Relaxed structures: I4/mcm Ta5Si3(211) on P21/c Bi2O3(11-1)

1 cell of Ta5Si3(211) on 1 of Bi2O3(11-1), with [1-1-1] along [101]; the film is strained by +0.7% and −3.8% in the plane and +1.7% along its normal. The learned potential PET-MAD placed the film on the substrate, for up to three pairs of terminations. DFT then relaxed up to 6 Å on each side of the interface, with the rest of the substrate held and the rest of the film rigid, and the same atoms of each slab alone.

The interface (40 Bi, 60 O, 24 Si and 40 Ta atoms), relaxed in r2SCAN+rVV10:
164
Lattice="7.495 0 0 2.348 9.6882 0 0 0 50.4" pbc="T T F"
Bi 0.905 1.669 7.538
O 6.527 2.749 7.472
Bi 5.161 0.439 7.619
O 4.873 5.377 7.796
O 9.75 9.609 8.059
O 3.082 1.116 8.238
Bi 2.728 4.806 8.152
O 6.998 8.149 8.177
Bi 4.795 7.592 8.691
O 8.002 5.158 8.838
Bi 6.093 4.132 9.005
O 2.824 6.531 9.288
O 5.373 1.019 9.676
O 0.917 1.921 9.712
O 3.396 3.735 9.854
Bi 8.015 7.04 9.894
O 5.865 6.51 10.192
Bi 3.162 1.479 10.312
Bi 7.298 0.209 10.51
O 4.522 9.041 10.565
O 8.627 5.824 11.843
Bi 3.374 4.88 11.873
Bi 7.568 3.623 12.029
O 7.237 8.405 12.18
O 7.089 1.446 12.369
Bi 5.028 7.827 12.419
O 2.318 3.143 12.455
O 5.35 4.068 12.685
O 2.776 8.272 13.113
Bi 4.73 0.959 13.262
Bi 8.364 7.198 13.526
O 5.17 9.573 13.675
O 7.744 4.089 14.103
O 3.281 5.014 14.333
Bi 0.57 0.33 14.369
O 6.005 6.711 14.419
O 8.202 9.431 14.618
Bi 5.492 4.559 14.78
Bi 2.156 3.296 14.936
O 4.515 2.284 15.043
O 3.431 8.86 16.219
Bi 5.79 7.848 16.326
Bi 2.455 6.585 16.482
O 7.239 1.713 16.644
O 1.942 4.433 16.843
Bi 5.028 1.125 16.893
O 4.665 6.129 16.929
O 7.698 7.055 17.159
O 2.776 1.57 17.587
Bi 7.078 3.945 17.736
Bi 0.869 0.497 18
O 5.17 2.872 18.149
O 2.597 7.076 18.577
Bi 2.918 3.317 18.843
O 5.629 8.001 18.807
O 6.005 0.01 18.893
O 0.707 2.729 19.092
Bi 7.84 7.546 19.254
Bi 4.504 6.282 19.41
O 6.863 5.271 19.517
O 3.431 2.159 20.692
Bi 5.79 1.147 20.8
Bi 4.803 9.572 20.956
O 2.092 4.7 21.118
O 4.29 7.419 21.317
Bi 7.376 4.112 21.367
O 7.014 9.116 21.403
O 0.203 0.353 21.633
O 5.124 4.557 22.06
Bi 1.931 6.932 22.21
Bi 3.216 3.484 22.474
O 7.518 5.859 22.623
O 2.597 0.374 23.051
O 5.629 1.3 23.28
O 0.789 3.069 23.329
Bi 5.266 6.304 23.317
O 3.072 5.731 23.598
Bi 0.332 0.845 23.758
Bi 6.816 9.33 23.894
O 9.351 8.234 23.964
Bi 8.182 3.835 25.312
O 5.875 5.274 25.265
Bi 4.683 2.979 25.595
O 4.257 0.804 25.763
O 1.941 2.161 25.759
O 6.694 2.462 25.756
Bi 2.374 7.32 25.836
O 4.773 8.079 25.976
O 7.721 7.736 26.333
O 2.45 9.326 26.609
Bi 2.18 0.398 26.968
Bi 6.058 6.561 26.975
O 4.657 3.35 27.691
Bi 7.943 9.646 27.724
O 3.438 6.12 28.065
Bi 2.598 3.99 28.297
O 8.093 5.429 28.366
Bi 6.535 2.606 29.174
O 1.145 1.663 29.488
O 4.56 8.682 29.451
Ta 3.539 7.035 29.7
Si 8.756 8.405 29.903
Ta 8.18 5.592 30.23
Si 3.764 1.234 30.367
Si 5.666 5.788 30.533
Ta 1.105 0.179 30.808
Ta 6.254 8.318 30.759
Ta 1.911 3.005 31.052
Ta 5.883 0.713 31.681
Ta 6.557 3.774 31.9
Ta 3.598 5.165 31.873
Si 4.252 2.728 32.144
Ta 9.136 7.43 32.161
Si 4.246 7.857 32.505
Ta 2.913 0.691 33.003
Si 1.23 5.038 32.953
Ta 6.411 6.399 33.029
Si 0.554 1.94 33.06
Si 7.377 8.89 33.592
Si 5.061 4.354 33.927
Ta 2.464 9.159 33.876
Ta 5.651 1.858 34.305
Ta 2.703 3.301 34.255
Ta 3.475 6.323 34.508
Ta 7.463 4.006 34.975
Ta 8.242 7.001 35.214
Ta 5.308 8.483 35.175
Ta 0.96 1.159 35.572
Si 5.876 5.987 35.59
Si 3.576 1.422 35.882
Si 2.928 8.405 36.398
Ta 8.061 9.634 36.397
Ta 4.531 3.98 36.479
Si 2.169 5.208 36.479
Si 6.667 2.504 36.996
Ta 1.788 2.767 37.305
Si 6.716 7.628 37.288
Ta 7.287 5.135 37.67
Ta 4.349 6.613 37.66
Ta 5.135 9.614 37.904
Ta 9.111 7.285 38.344
Ta 7.538 0.6 38.617
Ta 4.627 2.058 38.593
Ta 2.63 4.445 38.966
Si 7.53 9.268 38.974
Si 5.226 4.715 39.286
Si 2.238 2.031 39.803
Ta 7.325 3.201 39.774
Ta 6.192 7.225 39.839
Si 3.845 8.529 39.902
Si 8.321 5.749 40.329
Ta 3.458 6.117 40.67
Si 5.987 1.202 40.828
Ta 3.635 0.157 41.004
Ta 8.928 8.387 41.047
Ta 4.388 3.193 41.244
Ta 0.89 0.849 41.668
Ta 1.679 3.872 41.885
Ta 6.254 5.312 41.939
Ta 4.224 7.856 42.432
Si 6.84 2.828 42.474
Si 6.806 7.85 42.526
Ta 9.026 6.42 42.889
Si 3.809 5.126 43.053

The strained slab of I4/mcm Ta5Si3(211) alone (24 Si and 40 Ta atoms), relaxed in r2SCAN+rVV10:
64
Lattice="7.495 0 0 2.348 9.6882 0 0 0 26.88" pbc="T T F"
Si 8.537 8.099 6.8
Ta 3.248 6.752 6.951
Si 5.488 5.382 7.325
Si 3.127 0.655 7.378
Ta 8.065 5.305 7.457
Ta 6.121 7.892 7.897
Ta 3.145 9.324 7.972
Ta 1.584 2.637 8.214
Ta 5.58 0.313 8.626
Ta 6.344 3.389 8.829
Ta 3.379 4.802 8.821
Si 3.992 2.298 8.983
Ta 8.877 7.051 9.183
Si 4.008 7.449 9.5
Si 8.502 4.671 10.002
Ta 6.159 5.963 10.012
Ta 2.655 0.325 10.085
Si 7.724 1.504 10.072
Si 7.101 8.477 10.561
Si 4.805 3.937 10.891
Ta 2.203 8.747 10.891
Ta 2.446 2.898 11.241
Ta 5.341 1.451 11.28
Ta 3.21 5.918 11.517
Ta 7.184 3.603 11.967
Ta 7.976 6.606 12.224
Ta 5.046 8.076 12.196
Ta 0.69 0.756 12.575
Si 5.606 5.584 12.592
Si 3.306 1.019 12.884
Si 2.657 8.002 13.401
Ta 7.791 9.231 13.4
Ta 4.261 3.577 13.482
Si 1.899 4.805 13.481
Si 6.397 2.102 13.998
Ta 1.518 2.364 14.307
Si 6.445 7.225 14.291
Ta 7.016 4.732 14.673
Ta 4.078 6.21 14.663
Ta 4.864 9.211 14.906
Ta 8.841 6.883 15.347
Ta 7.268 0.197 15.619
Ta 4.356 1.655 15.596
Ta 2.359 4.042 15.968
Si 7.26 8.865 15.976
Si 4.955 4.312 16.288
Si 1.968 1.628 16.806
Ta 7.055 2.798 16.777
Ta 5.922 6.822 16.842
Si 3.574 8.126 16.905
Si 8.051 5.346 17.331
Ta 3.187 5.715 17.672
Si 5.717 0.799 17.831
Ta 8.658 7.984 18.049
Ta 5.713 9.442 18.006
Ta 4.117 2.79 18.247
Ta 0.62 0.446 18.67
Ta 1.409 3.469 18.888
Ta 5.984 4.909 18.942
Ta 3.953 7.453 19.434
Si 6.569 2.425 19.477
Si 6.535 7.447 19.528
Ta 8.756 6.017 19.892
Si 3.539 4.723 20.055

The interface (40 Bi, 60 O, 24 Si and 40 Ta atoms), relaxed in r2SCAN+rVV10:
164
Lattice="7.495 0 0 2.348 9.6882 0 0 0 50.4" pbc="T T F"
O 6.527 2.749 7.492
Bi 5.161 0.439 7.638
Bi 0.905 1.669 7.558
O 4.873 5.377 7.816
O 9.75 9.609 8.078
Bi 2.728 4.806 8.172
O 6.998 8.149 8.197
O 3.082 1.116 8.257
Bi 4.795 7.592 8.711
O 8.002 5.158 8.858
Bi 6.093 4.132 9.024
O 2.824 6.531 9.307
O 5.373 1.019 9.696
O 0.917 1.921 9.731
O 3.396 3.735 9.874
Bi 8.015 7.04 9.913
O 5.865 6.51 10.212
Bi 3.162 1.479 10.332
Bi 7.298 0.209 10.529
O 4.522 9.041 10.585
Bi 3.374 4.88 11.893
O 8.627 5.824 11.863
Bi 7.568 3.623 12.049
O 7.237 8.405 12.2
O 7.089 1.446 12.388
Bi 5.028 7.827 12.438
O 2.318 3.143 12.475
O 5.35 4.068 12.705
O 2.776 8.272 13.132
Bi 4.73 0.959 13.282
Bi 8.364 7.198 13.545
O 5.17 9.573 13.695
O 7.744 4.089 14.123
Bi 0.57 0.33 14.389
O 3.281 5.014 14.352
O 6.005 6.711 14.439
O 8.202 9.431 14.638
Bi 5.492 4.559 14.8
Bi 2.156 3.296 14.955
O 4.515 2.284 15.063
O 3.431 8.86 16.238
Bi 5.79 7.848 16.345
Bi 2.455 6.585 16.501
O 7.239 1.713 16.663
Bi 5.028 1.125 16.912
O 1.942 4.433 16.862
O 4.665 6.129 16.949
O 7.698 7.055 17.179
O 2.776 1.57 17.606
Bi 7.078 3.945 17.756
Bi 0.869 0.497 18.019
O 5.17 2.872 18.169
O 2.597 7.076 18.596
O 5.629 8.001 18.826
O 6.005 0.01 18.913
Bi 2.918 3.317 18.863
O 0.707 2.729 19.112
Bi 7.84 7.546 19.274
Bi 4.504 6.282 19.429
O 6.863 5.271 19.537
O 3.431 2.159 20.712
Bi 5.79 1.147 20.819
Bi 4.803 9.572 20.975
O 2.092 4.7 21.137
O 4.29 7.419 21.336
Bi 7.376 4.112 21.386
O 7.014 9.116 21.423
O 0.203 0.353 21.652
O 5.124 4.557 22.08
Bi 1.931 6.932 22.23
Bi 3.216 3.484 22.493
O 7.518 5.859 22.643
O 2.597 0.374 23.07
O 5.629 1.3 23.3
Bi 5.266 6.304 23.337
O 0.86 3.114 23.55
O 3.063 5.712 23.597
Bi 0.329 0.833 23.775
Bi 6.789 9.312 23.928
O 9.484 8.275 23.968
O 5.987 5.154 25.109
Bi 8.211 4.092 25.412
O 3.844 0.9 25.527
Bi 4.669 3.101 25.664
Bi 2.321 7.537 25.936
O 4.823 7.979 25.894
O 7.644 7.532 25.994
O 6.73 2.791 26.208
O 2.703 9.623 26.416
O 1.998 2.674 26.681
O 3.832 4.943 26.839
Bi 5.996 6.503 26.823
Bi 2.4 0.3 26.983
O 4.6 2.429 27.825
Bi 2.892 3.854 28.321
O 8.332 5.153 28.327
Bi 6.58 1.96 28.494
Bi 8.155 8.288 29.148
O 4.196 8.301 29.458
O 1.592 1.281 29.608
Ta 7.722 5.19 30.082
Si 5.187 5.31 30.278
Si 3.02 0.798 30.441
Ta 5.671 7.883 30.692
Ta 2.995 9.239 30.756
Ta 1.19 2.701 31.121
Ta 5.321 0.463 31.475
Ta 3.041 4.938 31.683
Ta 6.02 3.361 31.799
Ta 8.56 7.162 31.879
Si 3.624 2.459 31.977
Si 3.695 7.528 32.485
Si 8.153 4.811 32.842
Ta 2.306 0.391 32.942
Ta 5.8 6.024 32.868
Si 7.405 1.554 32.991
Si 6.764 8.536 33.37
Ta 9.335 8.792 33.74
Si 4.452 4.01 33.767
Ta 5.012 1.518 34.129
Ta 2.086 3.01 34.137
Ta 2.87 5.961 34.377
Ta 6.855 3.671 34.839
Ta 4.702 8.136 35.044
Ta 7.638 6.673 35.068
Ta 0.349 0.805 35.432
Si 5.268 5.649 35.46
Si 2.966 1.083 35.743
Ta 3.92 3.641 36.341
Si 1.559 4.869 36.34
Si 2.317 8.066 36.26
Ta 7.451 9.295 36.259
Si 6.056 2.165 36.857
Si 6.105 7.289 37.15
Ta 1.177 2.427 37.166
Ta 6.68 4.806 37.547
Ta 3.736 6.272 37.533
Ta 4.522 9.277 37.77
Ta 8.508 6.939 38.216
Ta 3.976 1.734 38.437
Ta 6.952 0.26 38.455
Ta 2.019 4.115 38.841
Si 6.929 8.924 38.801
Si 4.612 4.377 39.169
Si 1.599 1.682 39.653
Ta 6.746 2.911 39.664
Ta 5.61 6.886 39.73
Si 3.227 8.191 39.779
Si 7.744 5.422 40.248
Si 5.396 0.914 40.46
Ta 2.863 5.792 40.567
Ta 5.39 9.505 40.814
Ta 8.283 8.089 40.915
Ta 3.796 2.856 41.187
Ta 0.216 0.567 41.588
Ta 1.087 3.524 41.83
Ta 5.659 5.021 41.854
Ta 3.593 7.576 42.325
Si 6.163 2.517 42.382
Si 6.2 7.519 42.533
Ta 4.785 0.298 42.834
Ta 8.465 6.138 42.784
Si 2.393 1.343 42.93
Si 3.229 4.868 42.976

The strained slab of I4/mcm Ta5Si3(211) alone (24 Si and 40 Ta atoms), relaxed in r2SCAN+rVV10:
64
Lattice="7.495 0 0 2.348 9.6882 0 0 0 25.92" pbc="T T F"
Si 5.333 5.435 6.546
Si 2.963 0.707 6.59
Ta 7.872 5.208 6.695
Ta 5.841 7.945 7.227
Ta 2.983 9.418 7.287
Ta 1.324 2.697 7.455
Ta 5.384 0.432 7.865
Ta 3.179 4.955 7.926
Ta 6.123 3.429 8.081
Si 3.756 2.429 8.166
Ta 8.571 7.244 8.212
Si 3.814 7.537 8.78
Si 8.319 4.839 9.207
Ta 5.946 6.032 9.222
Ta 2.427 0.425 9.305
Si 7.493 1.571 9.317
Si 6.864 8.572 9.781
Si 4.553 4.029 10.067
Ta 9.461 8.801 10.075
Ta 2.21 2.997 10.442
Ta 5.11 1.56 10.483
Ta 2.967 5.978 10.691
Ta 6.956 3.696 11.168
Ta 7.749 6.681 11.422
Ta 4.803 8.152 11.401
Ta 0.451 0.822 11.765
Si 5.362 5.662 11.792
Si 3.074 1.099 12.081
Si 2.425 8.082 12.597
Ta 7.559 9.311 12.596
Ta 4.029 3.657 12.678
Si 1.667 4.885 12.678
Si 6.164 2.181 13.194
Ta 1.286 2.443 13.503
Si 6.213 7.305 13.487
Ta 6.788 4.822 13.884
Ta 3.844 6.288 13.87
Ta 4.63 9.293 14.107
Ta 8.616 6.955 14.553
Ta 7.06 0.276 14.792
Ta 4.085 1.75 14.774
Si 7.037 8.94 15.138
Ta 2.127 4.131 15.178
Si 4.72 4.393 15.506
Si 1.707 1.698 15.99
Ta 6.854 2.927 16.001
Ta 5.719 6.902 16.067
Si 3.335 8.207 16.116
Si 7.852 5.438 16.585
Si 5.504 0.93 16.797
Ta 2.971 5.808 16.905
Ta 5.498 9.521 17.151
Ta 8.391 8.105 17.252
Ta 3.904 2.872 17.524
Ta 0.324 0.583 17.925
Ta 1.195 3.54 18.167
Ta 5.767 5.037 18.192
Si 6.272 2.532 18.719
Ta 3.701 7.592 18.662
Si 6.308 7.535 18.87
Ta 8.574 6.154 19.121
Ta 4.893 0.314 19.172
Si 2.501 1.359 19.267
Si 3.338 4.884 19.313

The interface (40 Bi, 60 O, 24 Si and 40 Ta atoms), relaxed in r2SCAN+rVV10:
164
Lattice="7.495 0 0 2.348 9.6882 0 0 0 50.4" pbc="T T F"
Bi 0.905 1.669 7.618
O 6.527 2.749 7.552
Bi 5.161 0.439 7.699
O 4.873 5.377 7.876
O 9.75 9.609 8.138
Bi 2.728 4.806 8.232
O 3.082 1.116 8.318
O 6.998 8.149 8.257
Bi 4.795 7.592 8.771
O 8.002 5.158 8.918
Bi 6.093 4.132 9.084
O 2.824 6.531 9.367
O 5.373 1.019 9.756
O 0.917 1.921 9.791
O 3.396 3.735 9.934
Bi 8.015 7.04 9.974
O 5.865 6.51 10.272
Bi 3.162 1.479 10.392
Bi 7.298 0.209 10.589
O 4.522 9.041 10.645
O 8.627 5.824 11.923
Bi 3.374 4.88 11.953
Bi 7.568 3.623 12.109
O 7.237 8.405 12.26
O 7.089 1.446 12.449
O 2.318 3.143 12.535
Bi 5.028 7.827 12.499
O 5.35 4.068 12.765
O 2.776 8.272 13.192
Bi 4.73 0.959 13.342
Bi 8.364 7.198 13.606
O 5.17 9.573 13.755
O 7.744 4.089 14.183
Bi 0.57 0.33 14.449
O 3.281 5.014 14.412
O 6.005 6.711 14.499
O 8.202 9.431 14.698
Bi 5.492 4.559 14.86
Bi 2.156 3.296 15.016
O 4.515 2.284 15.123
O 3.431 8.86 16.298
Bi 5.79 7.848 16.406
Bi 2.455 6.585 16.561
O 7.239 1.713 16.723
O 1.942 4.433 16.922
Bi 5.028 1.125 16.972
O 4.665 6.129 17.009
O 7.698 7.055 17.239
O 2.776 1.57 17.666
Bi 7.078 3.945 17.816
Bi 0.869 0.497 18.079
O 5.17 2.872 18.229
O 2.597 7.076 18.657
Bi 2.918 3.317 18.923
O 5.629 8.001 18.886
O 6.005 0.01 18.973
O 0.707 2.729 19.172
Bi 7.84 7.546 19.334
Bi 4.504 6.282 19.49
O 6.863 5.271 19.597
O 3.431 2.159 20.772
Bi 5.79 1.147 20.88
Bi 4.803 9.572 21.035
O 2.092 4.7 21.197
Bi 7.376 4.112 21.446
O 4.29 7.419 21.396
O 7.014 9.116 21.483
O 0.203 0.353 21.713
O 5.124 4.557 22.14
Bi 1.931 6.932 22.29
Bi 3.216 3.484 22.553
O 7.518 5.859 22.703
O 2.597 0.374 23.131
O 0.934 2.965 23.312
O 5.629 1.3 23.36
Bi 5.266 6.304 23.397
O 3.078 5.77 23.665
Bi 0.369 0.905 23.839
Bi 6.859 9.278 23.93
O 9.169 8.182 24.047
O 5.6 5.158 25.244
Bi 8.237 4.199 25.268
Bi 4.83 2.957 25.448
O 6.97 2.547 25.677
Bi 2.372 7.195 25.885
O 4.46 7.993 25.963
O 4.343 0.642 26.111
O 2.432 3.233 26.134
O 7.457 7.536 26.479
O 9.704 9.272 26.52
Bi 1.974 0.062 27.171
Bi 5.897 6.176 27.213
O 7.561 4.838 27.427
O 4.954 3.538 27.485
Bi 7.825 9.283 27.6
Bi 6.984 2.899 28.406
Bi 2.857 3.616 28.403
O 2.319 7.113 28.372
O 5.606 8.56 28.606
O 0.629 0.758 29.361
Ta 2.302 6.303 30.004
Si 4.017 1.69 30.154
Ta 6.308 0.511 30.252
Si 4.763 5.196 30.292
Ta 5.867 8.579 30.553
Si 1.006 4.077 30.804
Si 3.378 8.601 30.947
Ta 1.529 1.487 31.159
Ta 6.089 3.105 31.346
Ta 6.949 6.002 31.562
Ta 3.362 3.667 31.997
Ta 8.694 8.163 32.198
Ta 4.193 6.647 32.357
Ta 4.323 0.733 32.515
Si 1.812 5.662 32.621
Si 6.974 1.13 32.836
Si 6.311 8.036 33.332
Ta 3.957 9.352 33.417
Ta 7.979 3.652 33.486
Si 5.634 4.868 33.529
Si 2.601 2.154 33.984
Ta 5.188 2.404 34.273
Si 2.629 7.302 34.321
Ta 3.235 4.814 34.7
Ta 7.771 6.291 34.671
Ta 8.548 9.276 34.892
Ta 5.047 6.978 35.387
Ta 3.478 0.267 35.613
Ta 0.532 1.734 35.597
Ta 6.035 4.113 35.979
Si 3.457 8.941 35.996
Si 1.157 4.376 36.288
Si 5.655 1.671 36.805
Ta 3.294 2.9 36.804
Ta 2.111 6.934 36.886
Si 7.245 8.162 36.886
Si 4.247 5.459 37.402
Si 1.949 0.888 37.674
Ta 6.863 5.728 37.69
Ta 4.863 8.091 38.074
Ta 9.412 9.562 38.064
Ta 7.863 2.871 38.307
Ta 4.342 0.547 38.765
Ta 5.123 3.545 39.018
Ta 2.207 5.003 38.987
Si 2.779 2.52 39.39
Ta 7.698 7.427 39.384
Si 2.79 7.679 39.692
Si 7.307 4.982 40.148
Ta 1.406 0.491 40.227
Si 6.531 1.715 40.246
Ta 4.896 6.15 40.172
Si 5.87 8.712 40.734
Si 3.548 4.126 41.224
Ta 8.558 9.004 41.233
Ta 1.193 3.106 41.367
Ta 4.182 1.611 41.51
Ta 1.913 6.12 41.598
Ta 5.957 3.854 42.014
Ta 6.671 6.746 42.162
Ta 3.76 8.28 42.252
Ta 6.981 1.283 42.742
Si 2.024 1.085 42.872
Si 4.323 5.798 42.874

The strained slab of I4/mcm Ta5Si3(211) alone (24 Si and 40 Ta atoms), relaxed in r2SCAN+rVV10:
64
Lattice="7.495 0 0 2.348 9.6882 0 0 0 25.92" pbc="T T F"
Si 3.987 1.576 6.579
Si 4.864 5.222 6.582
Ta 2.498 6.219 6.736
Ta 6.199 0.309 6.78
Si 3.364 8.681 7.109
Si 1.095 3.982 7.173
Ta 5.959 8.472 7.248
Ta 1.613 1.494 7.736
Ta 6.171 2.926 7.685
Ta 6.974 5.865 8.014
Ta 3.46 3.641 8.362
Ta 8.766 8.06 8.66
Ta 4.203 6.646 8.793
Ta 4.369 0.646 8.981
Si 1.837 5.548 9.085
Si 6.99 1.038 9.296
Si 6.369 7.969 9.84
Ta 7.993 3.561 9.888
Si 5.633 4.779 9.943
Ta 3.995 9.273 9.862
Si 2.635 2.11 10.398
Ta 5.227 2.334 10.722
Si 2.653 7.236 10.784
Ta 3.261 4.735 11.144
Ta 7.788 6.203 11.116
Ta 8.569 9.218 11.358
Ta 5.06 6.896 11.826
Ta 0.559 1.665 12.038
Ta 3.504 0.199 12.053
Ta 6.062 4.044 12.419
Si 3.483 8.873 12.437
Si 1.183 4.307 12.729
Si 5.681 1.602 13.245
Ta 3.32 2.831 13.245
Ta 2.138 6.866 13.327
Si 7.271 8.094 13.326
Si 4.274 5.39 13.843
Si 1.975 0.819 14.115
Ta 6.889 5.659 14.131
Ta 4.889 8.022 14.515
Ta 9.439 9.493 14.505
Ta 7.889 2.802 14.748
Ta 4.368 0.479 15.206
Ta 2.233 4.935 15.427
Ta 5.149 3.476 15.459
Si 2.805 2.451 15.831
Ta 7.724 7.358 15.825
Si 2.817 7.61 16.132
Si 7.333 4.913 16.588
Ta 4.922 6.081 16.612
Ta 1.432 0.422 16.668
Si 6.557 1.646 16.687
Si 5.896 8.643 17.174
Si 3.574 4.057 17.664
Ta 8.584 8.935 17.674
Ta 1.219 3.037 17.807
Ta 4.208 1.542 17.95
Ta 1.939 6.051 18.038
Ta 5.983 3.785 18.455
Ta 6.697 6.677 18.603
Ta 3.786 8.211 18.693
Ta 7.007 1.214 19.183
Si 2.05 1.016 19.312
Si 4.349 5.729 19.315
